Relaxed structures: Pbcn Mo2C(010) on Pmmn Cu3Al(100)

1 cell of Mo2C(010) on 1 of Cu3Al(100), with [100] along [001]; the film is strained by −2.1% and −4.7% in the plane and +3.8% along its normal. The learned potential PET-MAD placed the film on the substrate, for up to three pairs of terminations. DFT then relaxed up to 6 Å on each side of the interface, with the rest of the substrate held and the rest of the film rigid, and the same atoms of each slab alone.

The strained slab of Pbcn Mo2C(010) alone (8 C and 16 Mo atoms), relaxed in r2SCAN+rVV10:
24
Lattice="4.4982 0 0 0 5.0961 0 0 0 25.6" pbc="T T F"
C 0.739 0.008 7.221
Mo 4.292 1.714 7.458
Mo 1.681 3.397 7.458
C 2.987 2.556 8.847
Mo 1.812 0.873 8.975
Mo 4.163 4.238 8.974
Mo 4.153 1.692 10.419
Mo 1.821 3.419 10.419
C 2.987 0.008 10.475
Mo 1.89 0.868 12.047
C 0.738 2.556 12.029
Mo 4.084 4.243 12.048
C 0.738 0.007 13.575
Mo 4.09 1.703 13.565
Mo 1.885 3.408 13.564
C 2.987 2.556 15.142
Mo 1.844 0.866 15.155
Mo 4.129 4.245 15.155
C 2.986 0.007 16.706
Mo 4.148 1.704 16.678
Mo 1.829 3.403 16.682
Mo 1.709 0.868 18.106
Mo 4.256 4.239 18.107
C 0.737 2.556 18.381

The interface (6 Al, 8 C, 18 Cu and 16 Mo atoms), relaxed in r2SCAN+rVV10:
48
Lattice="4.4982 0 0 0 5.0961 0 0 0 38.4" pbc="T T F"
Al 3.758 2.546 7.421
Cu 1.508 1.272 7.514
Cu 1.505 3.82 7.514
Cu 3.753 5.094 7.513
Al 0.734 0 9.578
Cu 2.978 1.283 9.588
Cu 0.72 2.546 9.591
Cu 2.976 3.812 9.586
Cu 1.504 1.27 11.657
Al 3.743 2.549 11.659
Cu 1.504 3.824 11.657
Cu 3.748 5.095 11.654
Al 0.724 0.013 13.735
Cu 2.965 1.275 13.736
Cu 0.738 2.56 13.736
Cu 2.967 3.828 13.738
Cu 1.516 1.285 15.835
Al 3.73 2.563 15.778
Cu 1.513 3.889 15.82
Cu 3.783 0.011 15.851
Cu 0.73 2.628 17.751
Cu 2.978 1.313 17.883
Cu 2.942 3.798 17.909
Al 0.604 0.031 18.199
C 1.359 3.626 19.73
Mo 2.559 0.127 20.143
Mo 0.103 2.058 20.11
C 1.322 1.099 21.447
Mo 2.468 2.793 21.477
Mo 0.165 4.502 21.456
C 3.578 3.656 23.049
Mo 2.405 0.256 23.097
Mo 0.232 1.947 23.093
C 3.567 1.103 24.596
Mo 2.412 2.804 24.592
Mo 0.228 4.501 24.596
Mo 2.466 0.254 26.178
Mo 0.176 1.954 26.177
C 1.32 3.653 26.185
C 1.321 1.103 27.71
Mo 2.465 2.816 27.718
Mo 0.176 4.486 27.718
Mo 2.38 0.243 29.327
Mo 0.255 1.96 29.322
C 3.568 3.649 29.351
Mo 2.363 2.641 30.621
Mo 0.272 4.656 30.627
C 3.573 1.104 30.998

The strained slab of Pbcn Mo2C(010) alone (8 C and 16 Mo atoms), relaxed in r2SCAN+rVV10:
24
Lattice="4.4982 0 0 0 5.0961 0 0 0 25.6" pbc="T T F"
C 1.31 3.674 7.237
Mo 2.525 0.123 7.571
Mo 0.096 2.129 7.572
C 1.311 1.126 8.836
Mo 2.501 2.809 8.862
Mo 0.12 4.539 8.862
Mo 2.386 0.292 10.496
Mo 0.235 1.96 10.495
C 3.56 3.674 10.464
C 3.56 1.126 11.998
Mo 2.414 2.833 12.021
Mo 0.208 4.516 12.02
Mo 2.457 0.276 13.587
Mo 0.166 1.976 13.586
C 1.31 3.675 13.594
C 1.311 1.125 15.119
Mo 2.455 2.838 15.127
Mo 0.166 4.508 15.128
Mo 2.37 0.266 16.736
Mo 0.245 1.982 16.731
C 3.558 3.672 16.76
Mo 2.353 2.663 18.03
Mo 0.263 4.678 18.036
C 3.564 1.126 18.407
